Relaxed crystal structures

Ti32N33 (P-43m), no spin, relaxed in r2SCAN:
{"group": "P-43m", "cell": {"a": 8.52}, "sites": [["N", "1a", 0, 0, 0], ["Ti", "4e", 0.1274, 0.1274, 0.1274], ["Ti", "4e", 0.6243, 0.6243, 0.6243], ["Ti", "12i", 0.1271, 0.1271, 0.6225], ["Ti", "12i", 0.6246, 0.6246, 0.1241], ["N", "4e", 0.8537, 0.8537, 0.8537], ["N", "4e", 0.3752, 0.3752, 0.3752], ["N", "12i", 0.8747, 0.8747, 0.3733], ["N", "12i", 0.3771, 0.3771, 0.874]]}

Ti7SiN8 (Fm-3m), relaxed in PBEsol:
{"group": "Fm-3m", "cell": {"a": 8.354}, "sites": [["Ti", "4a", 0, 0, 0], ["Ti", "24d", 0, 0.25, 0.25], ["Si", "4b", 0.5, 0.5, 0.5], ["N", "8c", 0.25, 0.25, 0.25], ["N", "24e", 0.2678, 0, 0]]}
